Relaxed structures: LiSr2CuO4

In LiSr2CuO4, every Sr atom was replaced by Ca or Ba. Each began in the structure of LiSr2CuO4, and the atoms and the lattice relaxed within its symmetry.

LiSr2CuO4 (P4/mmm), relaxed in PBEsol (VASP):
{"group": "P4/mmm", "cell": {"a": 5.515, "c": 3.409}, "sites": [["Cu", "1c", 0.5, 0.5, 0], ["Li", "1a", 0, 0, 0], ["O", "4j", 0.2611, 0.2611, 0], ["Sr", "2e", 0, 0.5, 0.5]]}

LiSr2CuO4 (P4/mmm), relaxed in N12 (VASP):
{"group": "P4/mmm", "cell": {"a": 5.516, "c": 3.398}, "sites": [["Cu", "1c", 0.5, 0.5, 0], ["Li", "1a", 0, 0, 0], ["O", "4j", 0.2606, 0.2606, 0], ["Sr", "2e", 0, 0.5, 0.5]]}

LiSr2CuO4 (P4/mmm), relaxed in PBEsol0 (VASP):
{"group": "P4/mmm", "cell": {"a": 5.489, "c": 3.386}, "sites": [["Cu", "1c", 0.5, 0.5, 0], ["Li", "1a", 0, 0, 0], ["O", "4j", 0.2633, 0.2633, 0], ["Sr", "2e", 0, 0.5, 0.5]]}

LiSr2CuO4 (P4/mmm), relaxed in vdW-DF2 (SIESTA):
{"group": "P4/mmm", "cell": {"a": 5.716, "c": 3.515}, "sites": [["Cu", "1c", 0.5, 0.5, 0], ["Li", "1a", 0, 0, 0], ["O", "4j", 0.2586, 0.2586, 0], ["Sr", "2e", 0, 0.5, 0.5]]}

LiCa2CuO4 (P4/mmm), relaxed in N12 (VASP):
{"group": "P4/mmm", "cell": {"a": 5.359, "c": 3.133}, "sites": [["Ca", "2e", 0, 0.5, 0.5], ["Cu", "1c", 0.5, 0.5, 0], ["Li", "1a", 0, 0, 0], ["O", "4j", 0.2575, 0.2575, 0]]}

LiCa2CuO4 (P4/mmm), relaxed in vdW-DF2 (SIESTA):
{"group": "P4/mmm", "cell": {"a": 5.542, "c": 3.249}, "sites": [["Ca", "2e", 0, 0.5, 0.5], ["Cu", "1c", 0.5, 0.5, 0], ["Li", "1a", 0, 0, 0], ["O", "4j", 0.2557, 0.2557, 0]]}

LiBa2CuO4 (P4/mmm), relaxed in N12 (VASP):
{"group": "P4/mmm", "cell": {"a": 5.664, "c": 3.719}, "sites": [["Ba", "2e", 0, 0.5, 0.5], ["Cu", "1c", 0.5, 0.5, 0], ["Li", "1a", 0, 0, 0], ["O", "4j", 0.2642, 0.2642, 0]]}

LiBa2CuO4 (P4/mmm), relaxed in PBEsol0 (VASP):
{"group": "P4/mmm", "cell": {"a": 5.636, "c": 3.7}, "sites": [["Ba", "2e", 0, 0.5, 0.5], ["Cu", "1c", 0.5, 0.5, 0], ["Li", "1a", 0, 0, 0], ["O", "4j", 0.2674, 0.2674, 0]]}

LiBa2CuO4 (P4/mmm), relaxed in vdW-DF2 (SIESTA):
{"group": "P4/mmm", "cell": {"a": 5.897, "c": 3.855}, "sites": [["Ba", "2e", 0, 0.5, 0.5], ["Cu", "1c", 0.5, 0.5, 0], ["Li", "1a", 0, 0, 0], ["O", "4j", 0.262, 0.262, 0]]}

LiBa2CuO4 (P4/mmm), held on the lattice of LiSr2CuO4, relaxed in PBEsol (VASP):
{"group": "P4/mmm", "cell": {"a": 5.515, "c": 3.409}, "sites": [["Ba", "2e", 0, 0.5, 0.5], ["Cu", "1c", 0.5, 0.5, 0], ["Li", "1a", 0, 0, 0], ["O", "4j", 0.2623, 0.2623, 0]]}

LiBa2CuO4 (P4/mmm), held on the lattice of LiSr2CuO4, relaxed in N12 (VASP):
{"group": "P4/mmm", "cell": {"a": 5.516, "c": 3.398}, "sites": [["Ba", "2e", 0, 0.5, 0.5], ["Cu", "1c", 0.5, 0.5, 0], ["Li", "1a", 0, 0, 0], ["O", "4j", 0.2617, 0.2617, 0]]}

LiBa2CuO4 (P4/mmm), held on the lattice of LiSr2CuO4, relaxed in vdW-DF2 (SIESTA):
{"group": "P4/mmm", "cell": {"a": 5.716, "c": 3.515}, "sites": [["Ba", "2e", 0, 0.5, 0.5], ["Cu", "1c", 0.5, 0.5, 0], ["Li", "1a", 0, 0, 0], ["O", "4j", 0.2595, 0.2595, 0]]}
